Relaxed structures: AlAs/AlAs0.625Sb0.375 on AlAs(001)

Each layer is strained to the substrate's lattice, and an alloy is one quasirandom cell.

Bulk AlAs0.625Sb0.375, strained in its (001) plane (AlAs0.625Sb0.375), relaxed in r2SCAN+rVV10:
{"group": "Pm", "cell": {"a": 8.012, "b": 8.012, "c": 12.049, "beta": 90.0}, "sites": [["Al", "1a", 0.0016, 0, 0.5583], ["Al", "1a", 0.0124, 0, 0.0711], ["Al", "1a", 0.4859, 0, 0.0683], ["Al", "1a", 0.5006, 0, 0.5428], ["Al", "1b", 0.0005, 0.5, 0.0811], ["Al", "1b", 0.0137, 0.5, 0.5673], ["Al", "1b", 0.4835, 0.5, 0.5519], ["Al", "1b", 0.4993, 0.5, 0.0781], ["Al", "2c", 0.238, 0.2356, 0.8151], ["Al", "2c", 0.2474, 0.2488, 0.3146], ["Al", "2c", 0.7516, 0.2364, 0.306], ["Al", "2c", 0.7642, 0.2501, 0.8047], ["As", "1a", 0.2451, 0, 0.4329], ["As", "1a", 0.2458, 0, 0.9428], ["As", "1a", 0.7564, 0, 0.4329], ["As", "1b", 0.2422, 0.5, 0.4317], ["As", "2c", 0.004, 0.245, 0.1922], ["As", "2c", 0.0065, 0.2455, 0.6823], ["As", "2c", 0.4953, 0.2451, 0.1927], ["Sb", "1a", 0.7524, 0, 0.9417], ["Sb", "1b", 0.2468, 0.5, 0.9418], ["Sb", "1b", 0.7532, 0.5, 0.9423], ["Sb", "1b", 0.7545, 0.5, 0.4335], ["Sb", "2c", 0.496, 0.2453, 0.6833]]}

A superlattice of the two layers (48 Al, 41 As and 7 Sb atoms), relaxed in r2SCAN:
96
Lattice="8.0115 0 0 0 8.0115 0 0 0 35.0681" pbc="T T T"
Al 0 0.004 0.642
Al 4.006 0.086 0.715
Al 4.006 3.918 0.73
Al 0 4.001 0.657
As 1.983 0.014 2.108
As 6.028 0.014 2.108
As 1.983 3.99 2.119
As 6.028 3.99 2.119
Al 2.002 6.01 3.526
Al 6.009 6.01 3.526
Al 1.981 2 3.556
Al 6.03 2 3.556
As 0 2.001 4.998
As 4.006 2.001 4.958
As 0 6.009 4.958
As 4.006 6.009 4.954
Al 0 4.014 6.4
Al 4.006 4.006 6.386
Al 0 8.002 6.402
Al 4.006 8.01 6.388
As 2.006 4.008 7.82
As 6.005 4.008 7.82
As 2.006 8.008 7.82
As 6.005 8.008 7.82
Al 2.004 2.002 9.246
Al 6.008 2.002 9.246
Al 2.005 6.009 9.249
Al 6.007 6.009 9.249
As 0 2 10.674
As 4.006 2 10.674
As 0 6.009 10.674
As 4.006 6.01 10.673
Al 0 4.005 12.099
Al 4.006 4.008 12.096
Al 0 8.01 12.107
Al 4.006 8.008 12.103
As 2.006 4.008 13.522
As 6.006 4.008 13.522
As 2.006 8.007 13.533
As 6.006 8.007 13.533
Al 2.013 2.007 14.947
Al 5.998 2.007 14.947
Al 2.004 6.002 14.963
Al 6.008 6.002 14.963
As 0 2.011 16.351
As 4.006 2.012 16.392
As 0 5.996 16.391
As 4.006 5.998 16.396
Al 0 0.019 17.773
Al 4.006 0 17.806
Al 0 3.982 17.812
Al 4.006 4.004 17.842
As 1.987 0.017 19.208
As 6.024 0.017 19.208
As 1.988 3.986 19.264
As 6.024 3.986 19.264
Al 1.92 6.034 20.629
Al 6.091 6.034 20.629
Al 1.997 1.973 20.699
Al 6.015 1.973 20.699
As 4.006 1.932 22.13
As 0 1.96 22.135
As 0 6.066 22.139
Sb 4.006 6.047 22.198
Al 0 4.012 23.472
Al 4.006 3.858 23.599
Al 0 0.014 23.665
Al 4.006 0.118 23.793
As 1.963 0.056 25.176
As 6.049 0.056 25.176
Sb 1.961 3.972 25.185
Sb 6.051 3.972 25.185
Al 2.004 6.126 26.656
Al 6.007 6.126 26.656
Al 1.886 1.906 26.786
Al 6.126 1.906 26.786
As 0 1.956 28.332
Sb 4.006 1.968 28.322
Sb 0 6.035 28.317
Sb 4.006 6.046 28.328
Al 0 3.889 29.832
Al 0 0.098 29.904
Al 4.006 0.006 30.029
Al 4.006 4.001 29.955
As 1.96 3.964 31.331
As 6.052 3.964 31.331
As 1.96 0.038 31.385
As 6.052 0.038 31.385
Al 1.879 5.995 32.725
Al 6.132 5.995 32.725
Al 1.994 2.013 32.848
Al 6.017 2.013 32.848
Sb 4.006 5.999 34.233
As 0 2.011 34.287
As 4.006 2.01 34.276
As 0 6 34.283
